Relaxed structures: P4/nmm TaMoN(001) on F-43m AlSb(100)

4 cells of TaMoN(001) on 2 of AlSb(100), with [010] along [001]; the film is strained by +0.4% and +0.4% in the plane and +0.0% along its normal. The learned potential PET-MAD placed the film on the substrate, for up to three pairs of terminations. DFT then relaxed up to 6 Å on each side of the interface, with the rest of the substrate held and the rest of the film rigid, and the same atoms of each slab alone.

The strained slab of P4/nmm TaMoN(001) alone (16 Mo, 16 N and 16 Ta atoms), relaxed in r2SCAN+rVV10:
48
Lattice="4.3594 4.3594 0 -4.3594 4.3594 0 0 0 26.88" pbc="T T F"
N 2.165 2.176 6.603
N -0.015 4.356 6.603
N 4.344 4.355 6.603
N 2.165 6.535 6.603
Ta -0.015 2.176 6.993
Ta -2.195 4.356 6.993
Ta 2.165 4.356 6.993
Ta -0.015 6.535 6.993
Mo 2.164 2.176 8.8
Mo -0.015 4.355 8.8
Mo 4.344 4.355 8.8
Mo 2.164 6.535 8.8
Mo -0.015 2.176 10.307
Mo -2.195 4.355 10.307
Mo 2.164 4.355 10.307
Mo -0.015 6.535 10.307
Ta 2.164 2.176 12.145
Ta -0.015 4.355 12.145
Ta 4.344 4.355 12.145
Ta 2.164 6.535 12.145
N -0.015 2.176 12.483
N -2.195 4.355 12.483
N 2.164 4.355 12.483
N -0.015 6.535 12.483
N 2.164 2.176 14.398
N -0.015 4.355 14.398
N 4.344 4.355 14.398
N 2.164 6.535 14.398
Ta -0.015 2.176 14.736
Ta -2.195 4.355 14.736
Ta 2.164 4.355 14.736
Ta -0.015 6.535 14.736
Mo 2.157 2.171 16.57
Mo -0.022 4.351 16.57
Mo 4.337 4.351 16.57
Mo 2.157 6.531 16.57
Mo -0.02 2.171 18.051
Mo -2.2 4.351 18.051
Mo 2.16 4.351 18.051
Mo -0.02 6.53 18.051
Ta 2.161 2.172 19.877
Ta -0.018 4.351 19.877
Ta 4.341 4.351 19.877
Ta 2.161 6.531 19.877
N -0.019 2.17 20.24
N -2.199 4.35 20.24
N 2.16 4.35 20.24
N -0.019 6.53 20.24

The interface (16 Al, 16 Mo, 16 N, 16 Sb and 16 Ta atoms), relaxed in r2SCAN+rVV10:
80
Lattice="4.3594 4.3594 0 -4.3594 4.3594 0 0 0 53.76" pbc="T T F"
Sb 2.084 4.363 7.027
Al 2.192 2.814 9.041
Al 2.196 5.917 9.035
Sb 0.013 2.181 10.437
Sb 0.017 6.556 10.43
Al -4.339 4.366 11.993
Al -0.022 4.369 11.981
Sb -2.18 4.359 13.521
Sb 2.18 4.359 13.521
Al -2.18 2.18 15.062
Al 2.18 2.18 15.062
Sb 0 2.18 16.604
Sb 0 6.539 16.604
Al 0 0 18.145
Al 0 4.359 18.145
Sb -2.18 4.359 19.686
Sb 2.18 4.359 19.686
Al -2.18 2.18 21.228
Al 2.18 2.18 21.228
Sb 0 2.18 22.769
Sb 0 6.539 22.769
Al 0 0 24.31
Al 0 4.359 24.31
Sb -2.18 4.359 25.852
Sb 2.18 4.359 25.852
Al -2.19 2.204 27.403
Al -2.182 6.514 27.375
Sb 0.021 2.247 28.948
Sb -0.032 6.607 28.937
Al 0.577 4.412 30.502
Al 3.615 4.388 30.483
Sb -2.293 5.006 30.919
N -0.054 2.095 33.211
N -2.211 4.221 33.246
N 2.143 4.255 33.243
N -0.022 6.453 33.201
Ta -0.017 4.277 33.356
Ta -2.221 6.447 33.437
Ta -0.054 8.632 33.36
Ta 2.145 6.418 33.504
Mo -0.039 2.086 35.368
Mo -2.22 4.268 35.364
Mo 2.14 4.265 35.381
Mo -0.04 6.444 35.364
Mo -0.042 4.266 36.834
Mo -2.22 6.446 36.833
Mo 2.138 6.446 36.827
Mo -0.039 8.626 36.832
Ta -0.042 2.087 38.681
Ta -2.222 4.266 38.681
Ta 2.138 4.266 38.681
Ta -0.042 6.446 38.681
N -0.042 4.266 39.019
N -2.222 6.446 39.019
N 2.138 6.446 39.019
N -0.042 8.626 39.019
N -0.042 2.087 40.934
N -2.222 4.266 40.934
N 2.138 4.266 40.934
N -0.042 6.446 40.934
Ta -0.042 4.266 41.272
Ta -2.222 6.446 41.272
Ta 2.138 6.446 41.272
Ta -0.042 8.626 41.272
Mo -0.049 2.082 43.105
Mo -2.229 4.262 43.105
Mo 2.131 4.262 43.105
Mo -0.049 6.441 43.105
Mo -0.046 4.261 44.587
Mo -2.226 6.441 44.587
Mo 2.133 6.441 44.587
Mo -0.046 8.621 44.587
Ta -0.045 2.083 46.413
Ta -2.225 4.262 46.413
Ta 2.135 4.262 46.413
Ta -0.045 6.442 46.413
N -0.046 4.261 46.776
N -2.225 6.441 46.776
N 2.134 6.441 46.776
N -0.046 8.62 46.776
